Relaxed structures: Pm-3n Nb3Ge(111) on Fm-3m Na2S(111)

3 cells of Nb3Ge(111) on 7 of Na2S(111), with [11-2] along [2-31]; the film is strained by −3.6% and −3.6% in the plane and +3.4% along its normal. The learned potential PET-MAD placed the film on the substrate, for up to three pairs of terminations. DFT then relaxed up to 6 Å on each side of the interface, with the rest of the substrate held and the rest of the film rigid, and the same atoms of each slab alone.

The interface (24 Ge, 70 Na, 72 Nb and 35 S atoms), relaxed in r2SCAN+rVV10:
201
Lattice="-2.2896 11.8969 0 -9.1583 -7.9313 0 0 0 43.2" pbc="T T F"
Na -9.153 -2.644 6.814
Na -4.574 -2.644 6.814
Na -6.864 1.322 6.814
Na -2.284 1.322 6.814
Na -9.153 5.288 6.814
Na -4.574 5.288 6.814
Na -2.284 9.253 6.814
S -9.151 -5.286 7.667
S -6.861 -1.32 7.667
S -2.282 -1.32 7.667
S -9.151 2.645 7.667
S -4.571 2.645 7.667
S -6.861 6.611 7.667
S -2.282 6.611 7.667
Na -6.858 -3.96 8.644
Na -9.147 0.006 8.644
Na -4.568 0.006 8.644
Na -11.437 3.972 8.644
Na -6.858 3.972 8.644
Na -2.278 3.972 8.644
Na -4.568 7.937 8.644
Na -9.164 -5.291 10.496
Na -6.875 -1.325 10.496
Na -2.296 -1.325 10.496
Na -9.164 2.64 10.496
Na -4.585 2.64 10.496
Na -6.875 6.606 10.496
Na -2.296 6.606 10.496
S -6.869 -3.966 11.428
S -9.158 0 11.428
S -4.579 0 11.428
S 0 0 11.428
S -6.869 3.966 11.428
S -2.29 3.966 11.428
S -4.579 7.931 11.428
Na -9.158 -2.644 12.362
Na -4.579 -2.644 12.362
Na -6.869 1.322 12.362
Na -2.29 1.322 12.362
Na -9.158 5.287 12.362
Na -4.579 5.287 12.362
Na -2.29 9.253 12.362
Na -6.869 -3.966 14.232
Na -9.158 0 14.232
Na -4.579 0 14.232
Na 0 0 14.232
Na -6.869 3.966 14.232
Na -2.29 3.966 14.232
Na -4.579 7.931 14.232
S -9.158 -2.644 15.166
S -4.579 -2.644 15.166
S -6.869 1.322 15.166
S -2.29 1.322 15.166
S -9.158 5.287 15.166
S -4.579 5.287 15.166
S -2.29 9.253 15.166
Na -9.158 -5.288 16.101
Na -6.869 -1.322 16.101
Na -2.29 -1.322 16.101
Na -9.158 2.644 16.101
Na -4.579 2.644 16.101
Na -6.869 6.609 16.101
Na -2.29 6.609 16.101
Na -9.158 -2.644 17.971
Na -4.579 -2.644 17.971
Na -6.869 1.322 17.971
Na -2.29 1.322 17.971
Na -9.158 5.287 17.971
Na -4.579 5.287 17.971
Na -2.29 9.253 17.971
S -9.143 -5.308 18.872
S -6.859 -1.298 18.873
S -2.29 -1.322 18.88
S -2.314 6.606 18.872
S -9.12 2.654 18.956
S -4.608 2.672 18.956
S -6.88 6.57 18.955
Na -6.801 -3.953 19.808
Na -9.203 0.053 19.809
Na -4.494 0.087 19.849
Na -11.414 3.848 19.848
Na -2.314 3.901 19.808
Na -4.698 7.96 19.847
Na -6.87 3.965 19.859
Na -9.045 -5.452 21.54
Na -6.785 -1.138 21.544
Na -2.49 6.593 21.541
Na -2.289 -1.324 21.717
Na -9.025 2.65 22.117
Na -4.655 2.755 22.113
Na -6.93 6.488 22.113
Na -9.16 -2.644 22.38
S -6.919 -3.855 22.554
S -9.229 -0.098 22.557
S -4.363 0.096 22.637
S -2.173 3.953 22.554
S -4.773 8.066 22.631
S -2.313 11.662 22.634
Na -4.816 -2.5 23.302
Na -2.044 1.456 23.304
S -6.87 3.965 23.35
Na -2.3 8.973 23.309
Na -7.979 -6.236 24.025
Na -6.631 0.172 24.037
Na -3.7 6.065 24.026
Nb -7.559 -2.89 25.166
Nb -9.739 -1.13 25.166
Nb -1.022 4.021 25.165
Nb -3.386 -0.059 25.29
Nb -5.131 8.97 25.296
Nb -2.925 10.905 25.294
Nb -7.709 2.556 25.449
Nb -5.223 3.942 25.442
Nb -7.668 5.401 25.448
Ge -5.257 -3.972 26.21
Ge -9.961 1.399 26.206
Ge -3.105 2.563 26.209
Nb -7.9 -4.937 26.799
Nb -4.93 -1.353 26.765
Nb -7.798 -0.412 26.814
Nb -0.988 0.98 26.773
Nb -5.67 1.643 26.83
Nb -9.481 4.089 26.818
Nb -2.613 5.338 26.798
Nb -5.454 6.165 26.825
Nb -3.233 8.303 26.761
Ge -9.159 -2.644 27.585
Ge -2.286 -1.326 27.588
Ge -6.869 3.968 27.694
Nb -6.489 -2.659 28.302
Nb -10.485 -0.332 28.292
Nb -3.667 0.933 28.34
Nb -11.081 2.705 28.35
Nb -1.339 2.979 28.291
Nb -5.842 8.242 28.34
Nb -8.22 1.654 28.364
Nb -4.189 3.946 28.376
Nb -8.19 6.292 28.371
Ge -8.395 -6.583 29.125
Ge -6.126 -0.022 29.133
Ge -3.786 6.597 29.124
Nb -1.715 0.35 29.85
Nb -3.416 9.243 29.841
Nb -7.994 -3.962 29.87
Nb -4.018 -1.668 29.857
Nb -8.598 -0.979 29.876
Nb -5.707 2.621 29.863
Nb -8.606 3.637 29.872
Nb -1.721 4.939 29.882
Nb -6.281 5.638 29.87
Ge -5.34 -3.969 30.661
Ge -9.919 1.318 30.661
Ge -3.05 2.64 30.661
Nb -9.524 -5.301 31.412
Nb -6.678 -1.642 31.407
Nb -4.403 0.322 31.409
Nb -7.235 1.308 31.412
Nb -11.257 3.646 31.407
Nb -4.388 4.968 31.407
Nb -8.982 5.609 31.409
Nb -2.114 6.931 31.409
Nb -4.945 7.918 31.412
Ge -9.158 -2.647 32.168
Ge -2.289 -1.325 32.168
Ge -6.868 3.963 32.168
Nb -7.055 -4.28 32.939
Nb -4.75 -2.329 32.936
Nb -8.792 -0.011 32.937
Nb -1.923 1.311 32.937
Nb -4.765 2.329 32.939
Nb -9.329 2.959 32.936
Nb -2.461 4.281 32.936
Nb -6.502 6.599 32.937
Nb -2.476 8.939 32.939
Ge -8.391 -6.616 33.69
Ge -6.102 -0.007 33.69
Ge -3.812 6.602 33.69
Nb -9.667 -4.322 34.467
Nb -7.449 -2.255 34.466
Nb -10.354 -1.362 34.468
Nb -3.486 -0.04 34.468
Nb -7.378 2.287 34.467
Nb -5.159 4.354 34.466
Nb -8.065 5.248 34.468
Nb -5.088 8.897 34.467
Nb -2.87 10.964 34.466
Ge -5.34 -3.968 35.051
Ge -9.919 1.32 35.051
Ge -3.05 2.642 35.051
Nb -7.697 -4.995 35.95
Nb -5.066 -1.409 35.952
Nb -7.847 -0.203 35.956
Nb -0.978 1.119 35.956
Nb -5.407 1.615 35.95
Nb -9.646 3.879 35.952
Nb -2.777 5.201 35.952
Nb -5.557 6.407 35.956
Nb -3.118 8.224 35.95
Ge -9.166 -2.64 36.514
Ge -2.297 -1.318 36.514
Ge -6.876 3.969 36.514

The strained slab of Pm-3n Nb3Ge(111) alone (24 Ge and 72 Nb atoms), relaxed in r2SCAN+rVV10:
96
Lattice="-2.2896 11.8969 0 -9.1583 -7.9313 0 0 0 25.6" pbc="T T F"
Nb -7.516 -2.553 7.241
Nb -10.05 -1.26 7.243
Nb -3.182 0.062 7.243
Nb -7.616 2.507 7.243
Nb -0.748 3.828 7.243
Nb -5.227 4.057 7.241
Nb -7.761 5.349 7.243
Nb -5.326 9.116 7.242
Nb -2.937 10.666 7.241
Ge -5.346 -3.966 8.021
Ge -9.925 1.322 8.022
Ge -3.057 2.643 8.021
Nb -7.897 -4.935 8.626
Nb -4.911 -1.271 8.622
Nb -7.801 -0.407 8.636
Nb -0.932 0.915 8.635
Nb -5.608 1.674 8.626
Nb -9.49 4.016 8.623
Nb -2.621 5.338 8.623
Nb -5.511 6.203 8.636
Nb -3.318 8.284 8.626
Ge -9.158 -2.642 9.489
Ge -2.289 -1.32 9.489
Ge -6.869 3.967 9.489
Nb -8.186 1.662 10.147
Nb -1.317 2.984 10.146
Nb -5.896 8.271 10.146
Nb -6.501 -2.636 10.161
Nb -10.493 -0.354 10.155
Nb -3.624 0.968 10.154
Nb -11.08 2.651 10.161
Nb -4.211 3.973 10.161
Nb -8.203 6.256 10.155
Ge -8.393 -6.611 10.967
Ge -6.103 -0.001 10.968
Ge -3.814 6.608 10.967
Nb -7.991 -3.974 11.689
Nb -4.015 -1.667 11.709
Nb -8.586 -0.972 11.701
Nb -1.718 0.35 11.701
Nb -5.702 2.636 11.69
Nb -8.594 3.621 11.709
Nb -1.726 4.942 11.709
Nb -6.296 5.637 11.701
Nb -3.413 9.245 11.689
Ge -5.338 -3.968 12.493
Ge -9.918 1.319 12.493
Ge -3.049 2.641 12.493
Nb -9.523 -5.3 13.243
Nb -6.676 -1.641 13.239
Nb -4.402 0.322 13.241
Nb -7.233 1.309 13.243
Nb -11.256 3.647 13.239
Nb -4.387 4.969 13.239
Nb -8.981 5.61 13.241
Nb -2.112 6.932 13.241
Nb -4.944 7.919 13.243
Ge -9.156 -2.646 14
Ge -2.287 -1.324 14
Ge -6.866 3.964 14
Nb -7.053 -4.279 14.771
Nb -4.749 -2.328 14.768
Nb -8.79 -0.01 14.768
Nb -1.921 1.312 14.768
Nb -4.764 2.33 14.771
Nb -9.328 2.96 14.768
Nb -2.459 4.282 14.768
Nb -6.5 6.6 14.768
Nb -2.474 8.94 14.771
Ge -8.39 -6.615 15.521
Ge -6.1 -0.006 15.521
Ge -3.811 6.603 15.521
Nb -9.666 -4.321 16.298
Nb -7.447 -2.254 16.297
Nb -10.353 -1.361 16.3
Nb -3.484 -0.039 16.3
Nb -7.376 2.288 16.298
Nb -5.158 4.355 16.297
Nb -8.063 5.249 16.3
Nb -5.087 8.898 16.298
Nb -2.868 10.965 16.297
Ge -5.338 -3.967 16.883
Ge -9.917 1.321 16.883
Ge -3.049 2.643 16.883
Nb -7.695 -4.994 17.782
Nb -5.065 -1.408 17.784
Nb -7.845 -0.202 17.787
Nb -0.977 1.12 17.787
Nb -5.406 1.616 17.782
Nb -9.644 3.88 17.784
Nb -2.775 5.202 17.784
Nb -5.556 6.408 17.787
Nb -3.116 8.225 17.782
Ge -9.164 -2.639 18.346
Ge -2.295 -1.317 18.346
Ge -6.874 3.97 18.346

The interface (24 Ge, 70 Na, 72 Nb and 35 S atoms), relaxed in r2SCAN+rVV10:
201
Lattice="-2.2896 11.8969 0 -9.1583 -7.9313 0 0 0 43.2" pbc="T T F"
Na -9.153 -2.644 6.518
Na -4.574 -2.644 6.518
Na -6.864 1.322 6.518
Na -2.284 1.322 6.518
Na -9.153 5.288 6.518
Na -4.574 5.288 6.518
Na -2.284 9.253 6.518
S -9.151 -5.286 7.371
S -6.861 -1.32 7.371
S -2.282 -1.32 7.371
S -9.151 2.645 7.371
S -4.571 2.645 7.371
S -6.861 6.611 7.371
S -2.282 6.611 7.371
Na -6.858 -3.96 8.348
Na -9.147 0.006 8.348
Na -4.568 0.006 8.348
Na -11.437 3.972 8.348
Na -6.858 3.972 8.348
Na -2.278 3.972 8.348
Na -4.568 7.937 8.348
Na -9.164 -5.291 10.2
Na -6.875 -1.325 10.2
Na -2.296 -1.325 10.2
Na -9.164 2.64 10.2
Na -4.585 2.64 10.2
Na -6.875 6.606 10.2
Na -2.296 6.606 10.2
S -6.869 -3.966 11.131
S -9.158 0 11.131
S -4.579 0 11.131
S 0 0 11.131
S -6.869 3.966 11.131
S -2.29 3.966 11.131
S -4.579 7.931 11.131
Na -9.158 -2.644 12.066
Na -4.579 -2.644 12.066
Na -6.869 1.322 12.066
Na -2.29 1.322 12.066
Na -9.158 5.287 12.066
Na -4.579 5.287 12.066
Na -2.29 9.253 12.066
Na -6.869 -3.966 13.936
Na -9.158 0 13.936
Na -4.579 0 13.936
Na 0 0 13.936
Na -6.869 3.966 13.936
Na -2.29 3.966 13.936
Na -4.579 7.931 13.936
S -9.158 -2.644 14.87
S -4.579 -2.644 14.87
S -6.869 1.322 14.87
S -2.29 1.322 14.87
S -9.158 5.287 14.87
S -4.579 5.287 14.87
S -2.29 9.253 14.87
Na -9.158 -5.288 15.805
Na -6.869 -1.322 15.805
Na -2.29 -1.322 15.805
Na -9.158 2.644 15.805
Na -4.579 2.644 15.805
Na -6.869 6.609 15.805
Na -2.29 6.609 15.805
Na -9.158 -2.644 17.674
Na -4.579 -2.644 17.674
Na -6.869 1.322 17.674
Na -2.29 1.322 17.674
Na -9.158 5.287 17.674
Na -4.579 5.287 17.674
Na -2.29 9.253 17.674
S -9.15 -5.232 18.574
S -6.824 -1.358 18.573
S -2.33 -1.293 18.581
S -9.113 2.663 18.581
S -6.922 6.587 18.572
S -2.295 6.559 18.58
S -4.58 2.643 18.93
Na -6.868 -3.966 19.439
Na -9.156 -7.774 19.482
Na -9.023 -0.086 19.484
Na -4.719 7.854 19.479
Na -4.721 -0.039 19.702
Na -2.189 3.863 19.693
Na -6.833 4.104 19.696
Na -2.131 -1.431 21.231
Na -9.334 2.547 21.231
Na -2.287 6.803 21.23
Na -4.582 2.638 22.006
S -9.195 0.005 22.162
S -4.559 7.946 22.157
S -2.286 11.858 22.159
Na -8.983 -5.262 22.948
Na -6.937 -1.508 22.954
Na -6.998 6.74 22.951
S -4.694 0.08 23.232
S -2.32 3.814 23.246
S -6.736 4.006 23.242
Na -2.299 9.247 23.269
Na -2.212 0.978 23.388
Na -7.201 1.407 23.388
Na -4.337 5.52 23.395
Na -3.389 -2.348 24.037
Na -9.498 4.077 24.044
Na -10.035 -1.754 24.051
S -6.88 -3.98 24.257
Ge -7.672 -0.115 25.677
Ge -0.659 1.315 25.678
Ge -5.431 6.691 25.678
Nb -4.913 0.726 25.816
Nb -2.771 3.299 25.818
Nb -6.073 3.859 25.825
Nb -7.3 -5.614 26.247
Nb -5.259 -3.514 26.245
Nb -8.09 -2.808 26.254
Nb -9.79 1.747 26.311
Nb -2.758 7.592 26.317
Nb -3.525 10.451 26.317
Ge -3.836 -1.361 27.089
Ge -8.424 3.964 27.084
Ge -1.518 5.285 27.084
Nb -2.615 1.088 27.457
Nb -6.909 1.684 27.466
Nb -4.251 5.108 27.463
Nb -9.32 -4.954 27.684
Nb -6.504 -1.387 27.686
Nb -9.406 -0.294 27.7
Nb -11.103 3.878 27.704
Nb -7.114 6.288 27.682
Nb -4.712 8.251 27.716
Ge -6.88 -3.984 28.53
Ge -4.586 2.627 28.486
Ge -2.298 9.234 28.573
Nb -4.398 -3.017 29.24
Nb -8.963 -2.308 29.232
Nb -2.089 -0.929 29.183
Nb -4.974 0.023 29.184
Nb -8.926 2.247 29.186
Nb -2.139 3.606 29.184
Nb -6.661 4.257 29.181
Nb -9.579 5.278 29.233
Nb -2.757 6.571 29.185
Ge -7.634 -0.013 29.996
Ge -0.782 1.315 29.994
Ge -5.359 6.577 29.996
Nb -8.63 -4.312 30.73
Nb -6.293 -2.307 30.733
Nb -10.316 -0.048 30.733
Nb -3.449 1.289 30.717
Nb -6.315 2.308 30.713
Nb -10.866 2.968 30.731
Nb -4.004 4.279 30.714
Nb -8.017 6.562 30.738
Nb -4.049 8.916 30.723
Ge -3.826 -1.342 31.521
Ge -8.405 3.946 31.521
Ge -1.537 5.267 31.521
Nb -8.223 -6.295 32.27
Nb -8.209 -1.665 32.271
Nb -1.34 -0.343 32.271
Nb -5.933 0.314 32.27
Nb -8.786 1.294 32.269
Nb -1.918 2.616 32.269
Nb -5.919 4.944 32.271
Nb -3.644 6.924 32.27
Nb -6.497 7.904 32.269
Ge -6.88 -3.986 33.002
Ge -4.59 2.624 33.002
Ge -2.301 9.233 33.002
Nb -9.525 -3.961 33.802
Nb -5.54 -1.704 33.803
Nb -10.153 -0.998 33.807
Nb -3.284 0.324 33.807
Nb -7.235 2.649 33.802
Nb -10.119 3.584 33.803
Nb -3.251 4.905 33.803
Nb -7.863 5.611 33.807
Nb -4.946 9.258 33.802
Ge -7.642 -0.017 34.461
Ge -0.774 1.305 34.461
Ge -5.353 6.592 34.461
Nb -7.512 -5.611 35.366
Nb -5.158 -3.721 35.369
Nb -7.973 -2.618 35.37
Nb -5.223 0.999 35.366
Nb -9.737 1.566 35.369
Nb -2.868 2.888 35.369
Nb -5.683 3.992 35.37
Nb -2.933 7.608 35.366
Nb -3.394 10.601 35.37
Ge -3.828 -1.341 35.945
Ge -8.407 3.946 35.945
Ge -1.538 5.268 35.945
Nb -9.556 -5.006 36.745
Nb -6.431 -1.147 36.744
Nb -9.233 -0.5 36.742
Nb -2.365 0.822 36.742
Nb -7.266 1.603 36.745
Nb -11.01 4.14 36.744
Nb -4.141 5.462 36.744
Nb -6.944 6.109 36.742
Nb -4.977 8.213 36.745

The strained slab of Pm-3n Nb3Ge(111) alone (24 Ge and 72 Nb atoms), relaxed in r2SCAN+rVV10:
96
Lattice="-2.2896 11.8969 0 -9.1583 -7.9313 0 0 0 25.6" pbc="T T F"
Ge -7.637 -0.012 7.206
Ge -0.768 1.309 7.207
Ge -5.348 6.598 7.207
Nb -7.307 -5.729 7.824
Nb -5.143 -3.481 7.819
Nb -8.178 -2.749 7.822
Nb -5.018 0.881 7.823
Nb -9.721 1.807 7.817
Nb -2.853 3.129 7.818
Nb -5.888 3.86 7.823
Nb -2.728 7.491 7.824
Nb -3.599 10.47 7.823
Ge -3.828 -1.342 8.717
Ge -8.406 3.946 8.717
Ge -1.538 5.269 8.716
Nb -6.527 -1.411 9.244
Nb -9.41 -0.301 9.241
Nb -2.542 1.02 9.242
Nb -11.105 3.876 9.246
Nb -4.237 5.199 9.246
Nb -7.121 6.308 9.243
Nb -9.294 -4.961 9.255
Nb -7.004 1.648 9.254
Nb -4.715 8.258 9.255
Ge -6.879 -3.986 10.078
Ge -4.588 2.624 10.078
Ge -2.3 9.233 10.079
Nb -4.395 -3.031 10.829
Nb -8.957 -2.307 10.824
Nb -2.089 -0.986 10.825
Nb -5.01 -0.012 10.819
Nb -8.973 2.256 10.828
Nb -2.105 3.579 10.828
Nb -6.667 4.301 10.825
Nb -9.587 5.275 10.82
Nb -2.719 6.598 10.821
Ge -7.647 -0.021 11.604
Ge -0.779 1.301 11.604
Ge -5.358 6.589 11.604
Nb -8.614 -4.313 12.325
Nb -6.302 -2.323 12.325
Nb -10.318 -0.036 12.337
Nb -3.45 1.285 12.336
Nb -6.325 2.296 12.326
Nb -10.881 2.963 12.324
Nb -4.012 4.285 12.325
Nb -8.03 6.573 12.338
Nb -4.034 8.906 12.327
Ge -3.828 -1.347 13.131
Ge -8.407 3.941 13.131
Ge -1.539 5.263 13.131
Nb -8.225 -6.3 13.88
Nb -8.211 -1.67 13.881
Nb -1.342 -0.348 13.881
Nb -5.935 0.31 13.88
Nb -8.788 1.29 13.879
Nb -1.92 2.612 13.879
Nb -5.921 4.939 13.881
Nb -3.646 6.919 13.88
Nb -6.499 7.899 13.879
Ge -6.882 -3.99 14.612
Ge -4.592 2.619 14.612
Ge -2.302 9.228 14.612
Nb -9.527 -3.965 15.412
Nb -5.542 -1.709 15.413
Nb -10.155 -1.003 15.417
Nb -3.286 0.319 15.417
Nb -7.237 2.644 15.412
Nb -10.121 3.579 15.413
Nb -3.253 4.901 15.413
Nb -7.865 5.607 15.417
Nb -4.948 9.253 15.412
Ge -7.644 -0.022 16.071
Ge -0.775 1.3 16.071
Ge -5.355 6.587 16.071
Nb -7.514 -5.615 16.976
Nb -5.16 -3.726 16.979
Nb -7.975 -2.622 16.98
Nb -5.225 0.994 16.976
Nb -9.739 1.562 16.979
Nb -2.87 2.884 16.979
Nb -5.685 3.987 16.98
Nb -2.935 7.604 16.976
Nb -3.396 10.596 16.98
Ge -3.83 -1.346 17.555
Ge -8.409 3.942 17.555
Ge -1.54 5.263 17.555
Nb -9.557 -5.011 18.355
Nb -6.432 -1.152 18.354
Nb -9.235 -0.505 18.352
Nb -2.366 0.817 18.352
Nb -7.268 1.599 18.355
Nb -11.011 4.136 18.354
Nb -4.143 5.458 18.354
Nb -6.946 6.105 18.352
Nb -4.978 8.208 18.355
